Relaxed structures: amorphous Si19Ge15Se54S12

A learned potential made each cell by melting and quenching, and DFT then relaxed it at 0 K.

A cell of the glass, with its volume free (15 Ge, 12 S, 54 Se and 19 Si atoms), relaxed in r2SCAN+rVV10:
100
Lattice="14.5046 0 0 0 14.5046 0 0 0 14.5046" pbc="T T T"
Ge 14.443 7.017 0.136
Se 11.895 11.715 0.121
Si 2.996 2.583 0.174
Se 7.437 3.621 0.209
Se 3.821 4.681 0.536
Se 12.049 1.307 0.737
Se 13.938 4.909 1.157
Se 1.606 8.348 1.179
S 5.466 10.041 1.324
Se 0.289 13.647 1.465
Si 4.82 12.088 1.56
Si 2.477 13.829 1.693
Se 0.392 10.272 1.824
Se 6.901 12.992 1.908
Ge 14.251 1.519 2.014
Se 9.27 10.234 2.017
Se 3.079 1.518 2.193
Si 7.101 10.812 2.49
Si 11.292 1.174 2.817
Se 9.884 3.017 3.084
Se 7.402 7.195 3.15
Se 11.397 7.201 3.18
Se 3.462 12.567 3.343
Se 9.766 14.041 3.362
Ge 9.392 8.448 3.553
Se 4.06 8.064 3.683
Se 6.491 1.486 4.111
Se 13.044 0.974 4.226
Si 8.768 1.395 4.208
Si 6.135 8.406 4.602
S 6.641 10.495 4.575
Se 1.88 4.98 4.692
Se 0.519 8.491 4.861
Se 12.625 4.09 5.064
Se 0.061 12.337 5.098
Ge 11.24 6.001 5.212
Ge 2.488 7.225 5.251
Se 9.073 5.316 5.828
Se 9.722 9.178 5.81
Ge 1.065 10.412 6.129
S 3.295 1.308 6.236
Si 6.846 1.695 6.358
Se 3.433 10.504 6.372
Se 9.11 1.59 6.468
S 6.277 7.73 6.628
Ge 8.503 7.404 6.773
Ge 2.211 4.778 7.023
Se 6.158 3.751 7.109
Ge 13.413 12.362 7.15
Ge 13.04 4.578 7.335
Se 12.469 6.988 7.346
Se 11.052 12.087 7.271
Ge 3.903 3.102 7.462
Se 2.866 6.987 7.581
Se 6.337 14.339 7.592
Ge 4.073 0.293 8.102
Se 14.415 10.459 8.205
Se 0.474 3.851 8.396
Se 13.456 14.335 8.513
Ge 3.644 11.122 8.649
Se 11.2 3.954 8.721
S 5.888 11.164 8.731
Si 11.055 6.207 9.09
Se 9.101 7.367 9.079
Si 11.507 13.314 9.136
Se 2.68 13.21 9.173
Se 3.759 2.11 9.617
S 9.983 0.157 9.665
Se 2.645 9.569 10.133
Se 6.027 7.891 10.191
Se 8.678 11.124 10.678
Si 6.482 11.763 10.694
Se 11.918 11.703 10.836
Ge 14.5 12.406 11.043
Se 11.914 6.836 11.1
Ge 8.936 13.419 11.235
Se 6.646 13.967 11.319
Si 4.52 9.14 11.357
Se 9.363 4.06 11.471
S 5.572 4.666 11.703
Si 5.921 6.722 12.144
S 5.279 10.94 12.218
S 12.865 3.419 12.302
Si 11.331 4.906 12.293
Se 13.636 14.348 12.393
Se 0.583 10.564 12.619
Se 0.866 6.066 12.658
Si 11.882 13.063 12.795
Se 4.111 7.753 13.108
S 9.948 13.944 13.143
Se 4.632 1.677 13.35
S 7.704 6.998 13.287
Si 8.617 5.061 13.412
S 1.178 2.414 13.525
Si 14.462 4.188 13.553
Si 5.421 3.776 13.655
Se 12.538 8.361 14.319
Se 10.625 5.422 14.413
Si 13.709 10.354 14.356
Se 3.572 12.926 14.377

A cell of the glass, with its volume free (15 Ge, 12 S, 54 Se and 19 Si atoms), relaxed in r2SCAN+rVV10:
100
Lattice="14.5766 0 0 0 14.5766 0 0 0 14.5766" pbc="T T T"
Si 12.068 1.039 0.085
Si 12.436 6.849 0.533
Ge 0.196 1.975 0.828
Si 5.388 3.902 0.794
Se 14.464 5.942 0.967
Se 10.008 1.326 1.055
Se 10.251 12.042 1.122
Se 13.488 0.155 1.625
Ge 1.331 9.506 1.664
Se 6.275 5.689 1.879
Se 3.904 9.827 1.988
Se 0.852 12.036 2.027
Se 11.379 7.836 2.292
Ge 3.443 12.401 2.311
Se 4.466 2.774 2.52
Se 11.717 3.915 2.71
Se 7.216 13.888 2.723
Se 0.924 3.133 2.798
Si 13.914 4.723 2.833
Si 8.925 12.344 2.961
Si 4.703 4.924 3.413
Se 8.299 10.217 3.369
Se 2.915 6.194 3.553
Ge 11.429 6.089 3.879
Se 0.906 9.211 4.091
Si 0.64 11.425 4.223
Si 8.241 0.054 4.591
Se 9.001 2.267 4.638
Ge 11.677 2.045 4.735
Se 9.258 5.614 4.66
Se 13.692 5.953 4.745
Se 10.052 13.281 4.726
S 13.403 12.068 5.197
Se 5.187 11.195 5.307
S 6.926 8.063 5.445
Si 7.192 10.203 5.408
S 2.008 12.586 5.432
Se 5.683 4.535 5.466
Se 10.762 8.818 5.637
Si 8.91 7.475 5.941
Se 1.98 3.652 6.15
Se 14.374 0.904 6.245
Se 3.089 7.334 6.228
S 6.932 0.239 6.27
Si 0.196 13.219 6.361
Se 11.866 3.677 6.605
Ge 3.755 5.123 6.74
Ge 8.418 1.787 6.973
Se 8.109 11.003 7.302
Se 0.735 9.728 7.517
Ge 5.861 12.006 7.545
Ge 11.087 8.227 7.945
Se 7.484 3.617 8.046
Se 0.643 4.298 7.964
Se 10.068 0.6 8.166
Se 9.058 7.017 8.158
Se 12.866 6.784 8.438
Ge 2.586 8.406 8.351
Si 0.249 0.697 8.494
Ge 11.529 2.45 8.566
Se 0.233 12.988 8.631
Se 11.65 10.394 8.814
Se 4.147 4.697 9.066
Se 4.061 10.283 9.062
Se 2.371 1.241 9.183
Ge 14.289 8.523 9.236
Si 2.2 3.531 9.45
Se 13.323 1.67 9.909
Ge 8.525 3.433 10.187
Se 10.794 4.03 10.203
S 1.487 7.536 10.158
S 12.955 9.835 10.489
Se 6.73 8.421 10.755
S 10.127 7.642 11.094
Si 5.072 9.986 11.083
Se 8.136 1.393 11.319
Se 5.745 12.159 11.35
Se 1.43 4.087 11.542
Se 7.185 4.818 11.567
Se 4.669 1.794 11.682
Se 9.292 11.043 11.88
Si 8.585 8.858 11.994
Si 6.626 2.749 12.394
Se 3.534 9.307 12.633
Ge 3.047 3.012 12.911
Si 7.397 11.804 12.884
Se 11.45 14.175 12.987
Si 10.641 7.41 13.14
Se 12.534 8.605 13.679
Se 7.61 13.913 13.731
S 13.162 2.762 14.031
S 4.006 4.742 13.962
S 11.167 5.53 13.968
S 8.807 8.085 13.977
Se 2.106 1.233 14.215
Ge 4.436 10.638 14.39
Se 3.744 12.849 14.447
S 6.878 2.634 14.505
Se 6.788 10.376 14.528
Si 9.753 13.927 14.504

A cell of the glass, with its volume free (15 Ge, 12 S, 54 Se and 19 Si atoms), relaxed in r2SCAN+rVV10:
100
Lattice="14.7468 0 0 0 14.7468 0 0 0 14.7468" pbc="T T T"
Se 5.188 10.359 0.081
Se 9.102 1.79 0.273
Se 1.706 11.031 0.547
Si 6.9 2.242 0.66
Se 12.164 5.68 1.299
S 5.88 0.802 1.842
Se 6.434 4.126 1.848
Se 2.969 2.699 1.855
S 9.005 13.328 1.909
Se 9.692 9.816 2.018
Se 12.606 12.27 2.236
Se 14.19 2.419 2.28
Si 10.409 11.887 2.682
Si 5.065 2.549 2.811
Si 13.403 4.513 2.815
Si 1.289 3.384 3.241
Se 0.629 5.586 3.202
Se 9.052 6.468 3.497
Ge 10.208 8.506 3.901
Ge 8.477 13.623 4.05
Se 5.682 8.817 4.161
Se 3.838 5.634 4.276
S 6.353 12.994 4.414
Se 12.505 8.009 4.47
Se 8.81 1.165 4.554
Se 12 4.136 4.563
Se 10.175 12.245 4.934
Se 5.301 2.238 5.046
Se 3.115 11.238 5.276
Se 1.503 2.72 5.421
Ge 5.225 6.999 5.605
Ge 3.61 3.768 5.741
Si 12.173 6.103 5.707
Ge 8.846 6.842 5.828
Se 9.114 9.186 5.901
Si 4.729 9.797 5.998
Si 6.234 12.875 6.549
Se 6.953 5.796 6.737
S 13.967 5.689 6.826
Ge 8.798 0.814 6.875
Se 0.398 9.286 7.042
S 10.531 5.971 7.053
S 4.048 8.124 7.13
Se 0.799 13.34 7.14
Si 2.907 12.41 7.24
Se 4.42 14.105 7.273
Se 6.245 10.768 7.382
Se 12.053 11.384 7.481
Se 8.136 13.437 7.649
Se 10.956 0.793 7.879
Se 4.313 4.377 7.948
Se 7.828 2.608 8.109
Si 14.52 7.325 8.059
Si 13.565 10.092 8.463
Se 1.891 2.273 8.804
S 3.004 10.986 8.838
Se 1.617 6.64 9.236
Si 2.409 4.455 9.318
Ge 9.76 2.141 9.422
Se 12.881 8.143 9.439
Ge 0.313 13.247 9.458
Se 11.196 3.97 9.725
Ge 11.769 12.401 9.741
Ge 7.9 5.244 9.989
Se 13.477 0.161 10.127
Se 9.188 7.309 10.208
S 14.205 11.275 10.226
Ge 0.312 1.895 10.535
Se 10.189 10.731 10.498
Si 3.47 12.14 10.573
S 2.164 13.857 10.556
Se 14.288 4.14 10.689
Se 5.481 13.052 10.91
S 6.073 6.173 11.042
Se 6.394 9.807 11.073
Se 9.368 0.894 11.438
Se 3.195 4.627 11.49
Si 7.367 7.778 11.47
S 2.855 10.713 12.018
Ge 4.249 0.184 12.063
Ge 11.045 4.31 12.054
Si 1.142 4.024 12.327
S 8.831 4.415 12.519
Se 12.024 6.369 12.58
Se 1.18 1.774 12.762
Ge 10.374 11.311 12.763
Si 8.43 2.351 12.921
Se 6.157 2.349 13.202
Si 6.884 10.043 13.28
Se 11.532 13.347 13.304
Se 12.279 2.907 13.51
Se 7.889 8.039 13.703
Se 11.923 9.815 13.819
Se 8.278 11.777 13.793
Si 3.463 11.552 13.884
Si 13.086 4.999 14.092
Se 0.616 5.287 14.15
Se 0.275 12.566 14.136
Se 3.602 13.804 14.129
Ge 12.822 11.851 14.638

A cell of the glass, with its volume free (15 Ge, 12 S, 54 Se and 19 Si atoms), relaxed in r2SCAN+rVV10:
100
Lattice="14.4636 0 0 0 14.4636 0 0 0 14.4636" pbc="T T T"
Se 4.254 0.093 0.399
Si 0.462 7.134 0.477
Si 9.413 8.304 0.46
Ge 1.982 0.614 0.813
Si 12.194 7.803 0.945
Se 8.698 13.765 0.929
Si 10.782 0.198 1.112
Se 2.293 2.945 1.211
Se 2.549 7.548 1.291
Se 4.359 10.535 1.3
S 7.546 7.79 1.367
Se 6.704 2.475 1.538
S 10.856 9.317 1.709
S 13.51 1.901 1.904
S 10.258 2.108 1.922
Se 13.577 6.518 2.233
Si 8.404 1.146 2.262
Se 1.128 13.419 2.287
S 11.834 13.314 2.42
Si 13.603 14.445 2.8
Se 4.605 5.129 2.962
Si 7.861 8.516 3.35
Se 7.923 10.822 3.333
Ge 5.561 11.294 3.256
Ge 2.972 3.438 3.41
Si 5.985 3.416 3.5
S 5.073 13.457 3.583
Se 7.953 0.523 4.427
Se 9.615 7.446 4.36
Se 4.466 1.964 4.503
Se 1.041 3.971 4.645
Se 6.096 7.749 4.572
Se 7.792 3.962 4.792
Se 11.871 1.818 5.001
Se 2.752 7.345 4.982
Se 13.69 0.366 5.056
Ge 1.343 9.358 5.141
Ge 7.768 6.292 5.373
Se 4.604 10.611 5.37
Si 4.309 12.877 5.495
Ge 9.986 0.554 5.703
Se 2.058 13.293 5.656
Se 13.663 8.265 5.988
Se 10.653 12.781 6.13
Se 4.321 4.514 6.792
Ge 1.988 3.998 6.858
Si 3.302 6.546 7.022
Se 10.546 9.402 7.236
Se 13.538 11.874 7.246
Se 5.19 14.234 7.163
Se 7.319 11.173 7.296
Se 9.17 1.944 7.458
Se 8.119 6.038 7.739
Si 14.021 9.661 7.666
Se 1.919 9.845 7.721
Ge 1.372 12.199 7.667
Se 1.434 1.916 7.819
Ge 9.598 11.488 7.857
Se 12.444 4.034 7.99
Se 4.725 8.061 7.998
Se 1.419 5.895 8.191
Si 6.186 12.718 8.516
Si 11.052 2.321 8.687
Se 12.569 0.618 8.791
Si 13.927 2.486 8.844
Si 6.422 6.918 8.98
Ge 11.151 9.31 9.53
Se 4.729 11.379 9.676
Se 13.491 8.992 9.777
Se 1.312 13.101 9.874
Se 7.638 13.897 9.882
Ge 7.78 2.356 10.236
S 5.747 5.268 10.169
Se 7.075 8.764 10.215
Se 10.235 11.436 10.171
Se 10.524 7.296 10.651
Se 10.22 2.702 10.78
Se 0.031 3.045 10.928
Si 3.357 12.785 10.851
S 4.162 0.269 11.08
Ge 12.506 4.357 11.488
Si 8.595 7.927 11.675
Ge 6.234 14.29 11.822
Si 5.753 6.152 12.124
Se 4.462 8.024 12.317
Se 7.213 1.797 12.596
S 7.825 6.223 12.725
S 2.754 11.784 12.666
Se 6.48 12.285 13.046
Se 9.008 9.662 13.12
Se 1.006 5.763 13.178
Se 0.788 0.886 13.251
Se 4.727 4.701 13.548
S 11.772 0.274 13.695
Ge 3.198 6.529 13.686
Se 12.626 3.787 13.872
Ge 4.384 12.319 14.15
Si 13.318 1.667 14.236
S 13.68 8.717 14.177
Se 10.632 6.445 14.447

A cell of the glass, with its volume free (15 Ge, 12 S, 54 Se and 19 Si atoms), relaxed in r2SCAN+rVV10:
100
Lattice="14.3895 0 0 0 14.3895 0 0 0 14.3895" pbc="T T T"
S 1.376 1.239 0.039
Se 7.024 4.526 0.038
Se 12.41 0.889 0.092
Si 14.012 2.553 0.073
Se 1.004 10.467 0.982
Ge 0.753 8.109 1.122
Se 10.396 3.683 1.408
S 3.917 3.559 1.48
Si 2.671 1.793 1.593
Se 11.821 11.109 1.622
Se 14.057 4.066 1.712
Ge 9.614 9.961 1.673
Ge 4.157 8.795 1.837
Ge 8.066 3.467 1.883
Se 7.82 11.445 1.908
Se 3.909 14.321 2.107
Se 13.097 7.449 2.204
Se 7.377 1.208 2.295
Se 6.286 7.831 2.264
Se 2.498 7.272 2.53
Si 12.209 9.288 3.08
S 4.392 10.67 3.087
Ge 6.507 9.974 3.255
S 1.732 2.123 3.494
S 10.179 8.74 3.488
Se 13.578 14.045 3.594
Se 7.662 4.931 3.738
Ge 12.104 12.227 3.96
Si 3.303 0.809 4.12
Si 6.674 1.171 4.48
S 13.203 10.362 4.62
Se 11.451 3.983 4.78
Se 6.291 13.299 4.766
Ge 10.822 0.876 4.98
Se 4.816 2.317 5.036
Se 10.158 12.751 5.019
Ge 9.124 3.997 5.311
Se 7.663 9.915 5.333
Se 2.609 13.557 5.56
Se 4.626 7.886 5.729
Ge 0.339 14.239 5.739
Se 8.386 1.745 5.949
Se 12.722 7.093 5.918
Se 0.29 2.164 6.256
Se 2.112 5.515 6.716
Se 1.325 9.317 6.724
Ge 11.657 5.198 6.837
Si 6.072 9.289 6.836
Si 2.838 7.649 7.134
Si 6.192 12.955 7.058
Se 13.678 12.753 7.251
Se 9.27 5.255 7.359
Se 11.063 1.05 7.472
Se 4.858 11.138 7.488
Ge 9.283 8.109 7.639
Ge 13.7 8.423 7.658
Ge 13.056 2.121 7.967
Se 8.28 12.98 8.003
Se 5.242 0.281 8.23
Se 12.074 10.042 8.333
S 7.097 8.384 8.447
Se 12.887 4.383 8.654
Si 3.133 5.322 8.746
Se 5.067 4.134 9.014
Se 3.429 7.518 9.312
Ge 0.152 13.559 9.339
Se 2.434 12.943 9.467
Si 7.111 14.323 9.481
S 13.845 7.437 9.657
Se 10.13 7.215 9.872
Se 13.96 1.342 10.006
Se 7.818 2.045 9.99
Si 12.004 8.494 10.04
S 1.907 4.299 10.148
Se 10.432 13.951 10.548
Se 9.046 10.347 10.699
Si 3.804 3.639 10.874
S 13.887 12.402 11.134
Si 1.58 11.934 11.32
Se 6.8 13.15 11.443
Si 9.403 1.404 11.491
Se 3.606 1.468 11.509
Si 8.991 12.47 11.524
Se 1.752 9.686 11.588
Se 10.766 3.162 11.911
Se 12.327 9.271 12.161
Se 14.05 3.757 12.582
S 4.337 4.867 12.553
Si 10.219 9.999 12.636
Se 5.309 1.431 13.151
Se 2.743 12.617 13.185
Se 0.515 7.125 13.447
Se 9.98 12.101 13.549
Si 2.475 10.396 13.622
Se 8.786 0.909 13.658
Si 10.629 2.227 14.023
S 4.199 9.22 14.031
Si 5.017 3.503 14.054
Ge 1.319 4.888 14.169
Se 9.492 8.488 14.224

A cell of the glass, with its volume free (15 Ge, 12 S, 54 Se and 19 Si atoms), relaxed in r2SCAN+rVV10:
100
Lattice="14.6326 0 0 0 14.6326 0 0 0 14.6326" pbc="T T T"
Se 14.134 10.228 0.432
Se 10.173 12.487 0.427
Ge 14.006 0.098 0.716
Se 0.393 2.185 1.008
Se 2.676 8.018 1.038
Se 8.632 4.608 1.106
Se 1.138 13.177 1.054
Se 6.922 9.171 1.554
Ge 5.301 10.928 1.762
S 3.928 0.643 1.868
S 7.757 1.207 2.119
Se 11.933 3.447 2.349
Se 6.556 12.756 2.537
S 12.754 14.053 2.467
Si 7.548 3.275 2.587
S 5.502 3.876 2.612
Si 13.709 9.791 2.639
Se 11.439 10.018 2.73
Si 10.078 4.563 2.918
Si 0.035 13.254 3.046
Se 14.447 7.731 3.226
Se 3.384 10.626 3.156
Si 4.25 2.237 3.261
Se 10.433 6.786 3.271
Ge 0.442 2.191 3.444
Si 4.8 13.998 3.362
Se 2.453 3.521 3.782
Se 0.078 11.229 4.132
S 8.7 3.665 4.344
Ge 12.521 6.933 4.427
Se 0.993 0.061 4.512
Ge 12.877 2.939 4.567
Se 3.662 12.466 4.614
Se 5.233 0.973 4.934
Si 11.186 10.183 4.996
Se 8.454 14.026 5.043
Se 4.345 7.865 5.3
Se 8.909 10.266 5.357
Se 13.396 5.149 5.598
Se 11.789 12.226 5.799
Si 9.526 12.318 6.117
Se 12.205 8.539 6.18
S 11.025 1.387 6.426
Se 5.075 4.225 6.592
Si 4.163 6.296 6.94
Ge 9.071 0.389 7.097
Se 1.963 1.83 7.119
Si 4.583 9.062 7.243
Se 1.96 5.763 7.325
Se 6.046 10.8 7.417
Se 7.577 2.119 7.734
Ge 3.109 3.765 7.845
Se 10.194 5.138 7.764
Se 2.59 10.077 7.807
Si 12.142 1.485 8.207
S 13.51 3.151 8.22
Se 9.149 12.952 8.3
Se 13.66 14.42 8.475
Ge 4.167 11.603 8.639
Se 3.65 13.9 8.566
Si 0.333 1.645 8.71
Se 5.155 7.382 8.682
Ge 9.189 3.328 8.959
Si 9.638 6.209 9.704
Se 8.657 8.284 9.774
Se 10.723 1.748 10
Se 4.003 3.805 10.052
Se 6.712 14.597 10.511
Si 4.642 13.668 10.629
Se 8.334 4.613 10.744
Se 0.32 5.459 10.651
Ge 12.512 4.177 10.77
Se 0.929 1.58 10.893
Se 11.529 6.732 10.927
S 4.534 11.541 10.853
Ge 1.949 3.713 11.16
Se 10.044 13.374 11.645
Ge 9.943 8.332 11.794
S 3.944 0.032 12.398
Se 1.762 9.056 12.414
Se 11.368 10.048 12.473
Se 7.653 10.829 12.482
Si 6.029 0.509 12.602
S 5.347 8.009 12.859
Si 9.751 11.567 13.005
Se 12.914 3.488 13.077
Ge 0.008 5.069 13.064
Se 12.975 14.375 13.237
Se 6.548 2.583 13.404
Se 2.226 4.257 13.433
Se 8.845 7.287 13.613
Si 10.741 14.201 13.651
Ge 7.149 8.927 13.837
Ge 3.682 9.154 13.808
S 7.075 13.959 14.021
S 9.982 1.5 14.119
Se 13.815 6.881 14.281
Se 4.343 11.38 14.258
Si 0.806 8.475 14.413
Si 7.9 1.183 14.631
